Relaxed crystal structures

Bi2CrS4 (P63/mmc), relaxed in r2SCAN+rVV10:
{"group": "P6_3/mmc", "cell": {"a": 4.223, "c": 21.375}, "sites": [["Bi", "4f", "1/3", "2/3", 0.5811], ["Cr", "2c", "1/3", "2/3", 0.25], ["S", "2a", 0, 0, 0], ["S", "2d", "1/3", "2/3", 0.75], ["S", "4f", "1/3", "2/3", 0.1383]]}

Bi2CrS4 (C2/m), relaxed in r2SCAN+rVV10:
{"group": "C2/m", "cell": {"a": 12.461, "b": 3.92, "c": 14.489, "beta": 115.54}, "sites": [["Cr", "2a", 0, 0, 0], ["Cr", "2d", 0.5, 0, 0.5], ["Bi", "4i", 0.3459, 0, 0.1316], ["Bi", "4i", 0.7049, 0, 0.358], ["S", "4i", 0.0127, 0, 0.1735], ["S", "4i", 0.1127, 0, 0.4586], ["S", "4i", 0.6524, 0, 0.054], ["S", "4i", 0.3412, 0, 0.3309]]}

Bi2CrS4 (C2/m), relaxed in r2SCAN+rVV10:
{"group": "C2/m", "cell": {"a": 19.282, "b": 3.755, "c": 9.925, "beta": 106.34}, "sites": [["Cr", "4i", 0.8348, 0, 0.5449], ["Bi", "4i", 0.2921, 0, 0.2017], ["Bi", "4i", 0.4204, 0, 0.906], ["S", "4i", 0.278, 0, 0.6395], ["S", "4i", 0.3869, 0, 0.4462], ["S", "4i", 0.9457, 0, 0.7414], ["S", "4i", 0.8514, 0, 0.0853]]}

Bi2CrS4 (Pm), relaxed in r2SCAN+rVV10:
{"group": "Pm", "cell": {"a": 17.935, "b": 3.615, "c": 14.33, "beta": 93.06}, "sites": [["Cr", "1a", 0, 0, 0], ["Cr", "1b", 0.1581, 0.5, 0.0073], ["Cr", "1a", 0.3231, 0, 0.0135], ["Cr", "1b", 0.4957, 0.5, -0.0099], ["Cr", "1a", 0.6639, 0, 0.006], ["Cr", "1b", 0.8261, 0.5, 0.0234], ["S", "1a", 0.111, 0, 0.0972], ["S", "1b", 0.2726, 0.5, 0.1017], ["S", "1a", 0.4484, 0, 0.0825], ["S", "1b", 0.6055, 0.5, 0.086], ["S", "1a", 0.7747, 0, 0.1124], ["S", "1b", 0.9511, 0.5, 0.0962], ["S", "1a", 0.8743, 0, 0.9322], ["S", "1b", 0.0469, 0.5, 0.9087], ["S", "1a", 0.2099, 0, 0.9209], ["S", "1b", 0.3707, 0.5, 0.9162], ["S", "1a", 0.549, 0, 0.9028], ["S", "1b", 0.7192, 0.5, 0.9213], ["Bi", "1a", 0.0197, 0, 0.2504], ["Bi", "1a", 0.2728, 0, 0.2838], ["Bi", "1a", 0.5156, 0, 0.252], ["Bi", "1a", 0.7809, 0, 0.3037], ["S", "1b", 0.1234, 0.5, 0.3149], ["S", "1b", 0.3995, 0.5, 0.2918], ["S", "1b", 0.6706, 0.5, 0.3122], ["S", "1b", 0.9102, 0.5, 0.3321], ["Bi", "1b", 0.1593, 0.5, 0.5065], ["Bi", "1b", 0.4108, 0.5, 0.4909], ["Bi", "1b", 0.6585, 0.5, 0.5055], ["Bi", "1b", 0.9069, 0.5, 0.5221], ["S", "1a", 0.0398, 0, 0.5384], ["S", "1a", 0.2783, 0, 0.4731], ["S", "1a", 0.5319, 0, 0.4892], ["S", "1a", 0.7856, 0, 0.5218], ["Bi", "1a", 0.046, 0, 0.727], ["Bi", "1a", 0.2986, 0, 0.7643], ["Bi", "1a", 0.5377, 0, 0.7122], ["Bi", "1a", 0.8038, 0, 0.7643], ["S", "1b", 0.1951, 0.5, 0.7], ["S", "1b", 0.4084, 0.5, 0.6811], ["S", "1b", 0.6471, 0.5, 0.6989], ["S", "1b", 0.9163, 0.5, 0.7215]]}

Bi2CrS4 (P3), relaxed in r2SCAN+rVV10:
{"group": "P3", "cell": {"a": 7.095, "c": 30.263}, "sites": [["Bi", "1a", 0, 0, 0], ["Bi", "3d", 0.5426, 0.0009, 0.0007], ["S", "1a", 0, 0, 0.089], ["S", "3d", 0.504, -0.0011, 0.0885], ["Cr", "1c", "2/3", "1/3", 0.1308], ["Cr", "3d", 0.1641, 0.3332, 0.1314], ["S", "1b", "1/3", "2/3", 0.1754], ["S", "3d", 0.8392, 0.6677, 0.1718], ["Bi", "3d", 0.4186, 0.0129, 0.2615], ["S", "1c", "2/3", "1/3", 0.3168], ["S", "3d", 0.0825, 0.766, 0.3029], ["S", "3d", 0.3383, 0.0043, 0.4023], ["Bi", "1a", 0, 0, 0.4473], ["Bi", "1b", "1/3", "2/3", 0.4472], ["Bi", "1c", "2/3", "1/3", 0.4467], ["S", "3d", 0.6674, -0.0095, 0.5095], ["Bi", "3d", 0.3284, -0.005, 0.5677], ["S", "1a", 0, 0, 0.6127], ["S", "1b", "1/3", "2/3", 0.6129], ["S", "1c", "2/3", "1/3", 0.6185], ["S", "3d", 0.6693, -0.0428, 0.6991], ["Bi", "1a", 0, 0, 0.7495], ["Bi", "1b", "1/3", "2/3", 0.7503], ["Bi", "1c", "2/3", "1/3", 0.7149], ["S", "1c", "2/3", "1/3", 0.8161], ["S", "3d", 0.1636, 0.3352, 0.8196], ["Cr", "1b", "1/3", "2/3", 0.8656], ["Cr", "3d", 0.8317, 0.6623, 0.8617], ["S", "1a", 0, 0, 0.9026], ["S", "3d", 0.5029, 0.0037, 0.9039]]}

Bi2CrS4 (P-1), relaxed in r2SCAN+rVV10:
{"group": "P-1", "cell": {"a": 5.924, "b": 9.058, "c": 30.807, "alpha": 90.91, "beta": 94.23, "gamma": 109.02}, "sites": [["Bi", "2i", 0.0044, 0.17, 0.0904], ["Bi", "2i", 0.0967, 0.185, 0.7971], ["Bi", "2i", 0.1072, 0.1812, 0.4472], ["Bi", "2i", 0.1895, 0.4893, 0.5651], ["Bi", "2i", 0.2406, 0.4994, 0.195], ["Bi", "2i", 0.3404, 0.8328, 0.0896], ["Bi", "2i", 0.3662, 0.2197, 0.9996], ["Bi", "2i", 0.3804, 0.4931, 0.9394], ["Bi", "2i", 0.3917, 0.838, 0.804], ["Bi", "2i", 0.4418, 0.8414, 0.4465], ["Cr", "2i", 0.0682, 0.1149, 0.6766], ["Cr", "2i", 0.1503, 0.2823, 0.32], ["Cr", "2i", 0.2452, 0.5163, 0.6822], ["Cr", "2i", 0.3485, 0.686, 0.3209], ["Cr", "2i", 0.46, 0.9076, 0.6777], ["S", "2i", 0.032, 0.6887, 0.3657], ["S", "2i", 0.0676, 0.1377, 0.8899], ["S", "2i", 0.0745, 0.4771, 0.2765], ["S", "2i", 0.0884, 0.1913, 0.1789], ["S", "2i", 0.1086, 0.1671, 0.5369], ["S", "2i", 0.1523, 0.9213, 0.7221], ["S", "2i", 0.1594, 0.7044, 0.6346], ["S", "2i", 0.1793, 0.7895, 0.0013], ["S", "2i", 0.1848, 0.4793, 0.8272], ["S", "2i", 0.2228, 0.0905, 0.3653], ["S", "2i", 0.2399, 0.4978, 0.467], ["S", "2i", 0.2426, 0.5073, 0.0995], ["S", "2i", 0.2474, 0.8804, 0.2809], ["S", "2i", 0.3379, 0.3209, 0.7238], ["S", "2i", 0.381, 0.1037, 0.6349], ["S", "2i", 0.4416, 0.8407, 0.537], ["S", "2i", 0.4421, 0.8409, 0.8931], ["S", "2i", 0.4453, 0.4916, 0.3618], ["S", "2i", 0.462, 0.2813, 0.2759], ["S", "2i", 0.4627, 0.8456, 0.1814]]}

Bi2CrS4 (P-1), relaxed in r2SCAN+rVV10:
{"group": "P-1", "cell": {"a": 6.001, "b": 9.075, "c": 30.702, "alpha": 90.27, "beta": 92.08, "gamma": 107.16}, "sites": [["Bi", "1a", 0, 0, 0], ["Bi", "2i", 0.5986, 0.1998, 0.0003], ["Bi", "2i", 0.2027, 0.4005, 0.0011], ["S", "2i", 0.0222, -0.003, 0.0915], ["S", "2i", 0.6144, 0.1951, 0.091], ["S", "2i", 0.2169, 0.3977, 0.0923], ["S", "2i", 0.8135, 0.5961, 0.0903], ["S", "2i", 0.4207, 0.796, 0.0902], ["Cr", "2i", 0.3652, -0.0029, 0.1338], ["Cr", "2i", 0.9563, 0.2003, 0.1335], ["Cr", "2i", 0.5661, 0.4016, 0.133], ["Cr", "2i", 0.1601, 0.6069, 0.1328], ["Cr", "2i", 0.7645, 0.8033, 0.1334], ["S", "2i", 0.7129, 0.0068, 0.1769], ["S", "2i", 0.2987, 0.1968, 0.1774], ["S", "2i", 0.9076, 0.4105, 0.1755], ["S", "2i", 0.5016, 0.6077, 0.1749], ["S", "2i", 0.1074, 0.8106, 0.1781], ["Bi", "2i", 0.0708, 0.0227, 0.248], ["Bi", "2i", 0.7094, 0.3575, 0.2572], ["Bi", "2i", 0.3785, 0.6758, 0.2599], ["S", "2i", 0.4799, 0.982, 0.2764], ["S", "2i", 0.124, 0.3271, 0.2769], ["S", "2i", 0.7994, 0.6543, 0.2802], ["S", "2i", 0.9877, 0.9864, 0.3459], ["S", "2i", 0.6105, 0.307, 0.3435], ["S", "2i", 0.302, 0.6546, 0.3496], ["Bi", "2i", 0.4105, 0.9645, 0.371], ["Bi", "2i", 0.0352, 0.2746, 0.3709], ["Bi", "2i", 0.6697, 0.5975, 0.3855], ["S", "2i", 0.7719, 0.1512, 0.4401], ["S", "2i", 0.1757, 0.8347, 0.4399], ["S", "2i", 0.6899, 0.7398, 0.4666], ["S", "2i", 0.3854, 0.4046, 0.4358], ["Bi", "1b", 0, 0, 0.5], ["Bi", "2i", 0.7095, 0.3566, 0.5022]]}

Bi2CrS4 (Pnma), relaxed in r2SCAN+rVV10:
{"group": "Pnma", "cell": {"a": 8.586, "b": 3.74, "c": 39.669}, "sites": [["Bi", "4c", 0.9572, 0.25, 0.0299], ["Bi", "4c", 0.454, 0.75, 0.05], ["Bi", "4c", 0.9921, 0.75, 0.1196], ["Bi", "4c", -0.006, 0.25, 0.2239], ["Cr", "4c", 0.6437, 0.25, 0.1533], ["Cr", "4c", 0.3334, 0.75, 0.1831], ["S", "4c", 0.3453, 0.75, 0.9878], ["S", "4c", 0.2432, 0.25, 0.0663], ["S", "4c", 0.8153, 0.75, 0.1736], ["S", "4c", 0.1606, 0.25, 0.1651], ["S", "4c", 0.7858, 0.25, 0.1012], ["S", "4c", 0.2026, 0.75, 0.2373], ["S", "4c", 0.4866, 0.75, 0.1338], ["S", "4c", 0.4873, 0.25, 0.2026]]}

Bi2CrS4 (P21/m), relaxed in r2SCAN+rVV10:
{"group": "P2_1/m", "cell": {"a": 9.04, "b": 3.754, "c": 46.921, "beta": 90.97}, "sites": [["Cr", "2e", 0.1601, 0.25, 0.0113], ["S", "2e", 0.3219, 0.75, 0.995], ["S", "2e", 0.2933, 0.25, 0.0563], ["S", "2e", 0.0119, 0.75, 0.028], ["Bi", "2e", 0.4859, 0.75, 0.0438], ["Cr", "2e", 0.669, 0.25, 0.1232], ["S", "2e", 0.8343, 0.75, 0.1394], ["S", "2e", 0.7948, 0.25, 0.078], ["S", "2e", 0.5184, 0.75, 0.1064], ["Bi", "2e", 0.9898, 0.75, 0.0905], ["Cr", "2e", 0.3543, 0.75, 0.1459], ["S", "2e", 0.1901, 0.25, 0.1291], ["S", "2e", 0.227, 0.75, 0.191], ["S", "2e", 0.5051, 0.25, 0.1625], ["Bi", "2e", 0.0325, 0.25, 0.1775], ["Cr", "2e", 0.8559, 0.75, 0.2581], ["S", "2e", 0.7025, 0.25, 0.2743], ["S", "2e", 0.7289, 0.75, 0.2131], ["S", "2e", 0.9981, 0.25, 0.2394], ["Bi", "2e", 0.535, 0.25, 0.2258], ["Bi", "2e", 0.1773, 0.25, 0.2857], ["S", "2e", 0.3904, 0.75, 0.2664], ["S", "2e", 0.3559, 0.25, 0.3357], ["S", "2e", 0.9893, 0.75, 0.3041], ["Bi", "2e", 0.5345, 0.75, 0.3167], ["Cr", "2e", 0.6947, 0.25, 0.4025], ["S", "2e", 0.8562, 0.75, 0.4177], ["S", "2e", 0.8092, 0.25, 0.3571], ["S", "2e", 0.5486, 0.75, 0.385], ["Bi", "2e", 0.0099, 0.75, 0.3698], ["Bi", "2e", 0.3779, 0.75, 0.4298], ["S", "2e", 0.1794, 0.25, 0.4062], ["S", "2e", 0.5738, 0.25, 0.4476], ["Bi", "2e", 0.2449, 0.75, 0.4968], ["Bi", "2e", 0.0238, 0.25, 0.4606]]}

Bi2CrS4 (P21/m), relaxed in r2SCAN+rVV10:
{"group": "P2_1/m", "cell": {"a": 8.999, "b": 3.76, "c": 47.864, "beta": 93.77}, "sites": [["Cr", "2e", 0.1631, 0.25, 0.0111], ["S", "2e", 0.3212, 0.75, 0.9951], ["S", "2e", 0.308, 0.25, 0.0554], ["S", "2e", 0.0188, 0.75, 0.0275], ["Bi", "2e", 0.4983, 0.75, 0.0432], ["Cr", "2e", 0.7005, 0.25, 0.1211], ["S", "2e", 0.8703, 0.75, 0.137], ["S", "2e", 0.815, 0.25, 0.0767], ["S", "2e", 0.5453, 0.75, 0.1047], ["Bi", "2e", 0.0139, 0.75, 0.0889], ["Cr", "2e", 0.3917, 0.75, 0.1435], ["S", "2e", 0.2229, 0.25, 0.127], ["S", "2e", 0.2754, 0.75, 0.1878], ["S", "2e", 0.5471, 0.25, 0.1599], ["Bi", "2e", 0.0768, 0.25, 0.1744], ["Cr", "2e", 0.9211, 0.75, 0.2538], ["S", "2e", 0.7723, 0.25, 0.2699], ["S", "2e", 0.7826, 0.75, 0.2096], ["S", "2e", 0.0584, 0.25, 0.2352], ["Bi", "2e", 0.5918, 0.25, 0.2222], ["Bi", "2e", 0.2516, 0.25, 0.2802], ["S", "2e", 0.4608, 0.75, 0.2623], ["S", "2e", 0.438, 0.25, 0.3305], ["S", "2e", 0.069, 0.75, 0.2986], ["Bi", "2e", 0.6145, 0.75, 0.3126], ["Cr", "2e", 0.8054, 0.25, 0.3939], ["S", "2e", 0.9705, 0.75, 0.4083], ["S", "2e", 0.9124, 0.25, 0.3496], ["S", "2e", 0.6497, 0.75, 0.3784], ["Bi", "2e", 0.1138, 0.75, 0.3623], ["Bi", "2e", 0.5199, 0.75, 0.428], ["S", "2e", 0.3001, 0.25, 0.4026], ["S", "2e", 0.7222, 0.25, 0.441], ["Bi", "2e", 0.3491, 0.75, 0.49], ["Bi", "2e", 0.1611, 0.25, 0.4481]]}

Bi2CrS4 (P21/m), relaxed in r2SCAN+rVV10:
{"group": "P2_1/m", "cell": {"a": 8.888, "b": 3.755, "c": 47.4, "beta": 90.9}, "sites": [["Cr", "2e", 0.1603, 0.25, 0.0114], ["S", "2e", 0.3241, 0.75, 0.9954], ["S", "2e", 0.2935, 0.25, 0.0561], ["S", "2e", 0.0101, 0.75, 0.0279], ["Bi", "2e", 0.49, 0.75, 0.0438], ["Cr", "2e", 0.6692, 0.25, 0.1224], ["S", "2e", 0.8356, 0.75, 0.1384], ["S", "2e", 0.795, 0.25, 0.0776], ["S", "2e", 0.5162, 0.75, 0.1059], ["Bi", "2e", 0.9937, 0.75, 0.0899], ["Cr", "2e", 0.3524, 0.75, 0.1452], ["S", "2e", 0.1862, 0.25, 0.1291], ["S", "2e", 0.2263, 0.75, 0.1899], ["S", "2e", 0.5053, 0.25, 0.1617], ["Bi", "2e", 0.0275, 0.25, 0.1775], ["Cr", "2e", 0.8629, 0.75, 0.2564], ["S", "2e", 0.6979, 0.25, 0.2726], ["S", "2e", 0.7292, 0.75, 0.2115], ["S", "2e", 0.0097, 0.25, 0.2393], ["Bi", "2e", 0.5328, 0.25, 0.2235], ["Cr", "2e", 0.179, 0.25, 0.2783], ["S", "2e", 0.3465, 0.75, 0.2623], ["S", "2e", 0.3106, 0.25, 0.3228], ["S", "2e", 0.0337, 0.75, 0.2953], ["Bi", "2e", 0.5075, 0.75, 0.3101], ["Bi", "2e", 0.6839, 0.25, 0.3915], ["S", "2e", 0.8924, 0.75, 0.4124], ["S", "2e", 0.8632, 0.25, 0.3451], ["S", "2e", 0.4901, 0.75, 0.3735], ["Bi", "2e", 0.0506, 0.75, 0.365], ["Bi", "2e", 0.3948, 0.75, 0.4341], ["S", "2e", 0.2005, 0.25, 0.4082], ["S", "2e", 0.5982, 0.25, 0.449], ["Bi", "2e", 0.2414, 0.75, 0.4933], ["Bi", "2e", 0.0245, 0.25, 0.4551]]}

Bi2CrS4 (C2/m), relaxed in r2SCAN+rVV10:
{"group": "C2/m", "cell": {"a": 21.905, "b": 3.699, "c": 11.114, "beta": 92.63}, "sites": [["Bi", "4i", 0.3005, 0, 0.0714], ["Bi", "4i", 0.3964, 0, 0.7591], ["Bi", "4i", 0.4383, 0, 0.3709], ["Cr", "2a", 0, 0, 0], ["Cr", "4i", 0.2252, 0, 0.6147], ["S", "4i", 0.0463, 0, 0.3906], ["S", "4i", 0.1062, 0, 0.0565], ["S", "4i", 0.1353, 0, 0.7328], ["S", "4i", 0.2312, 0, 0.2599], ["S", "4i", 0.3159, 0, 0.5039], ["S", "4i", 0.4887, 0, 0.1418]]}
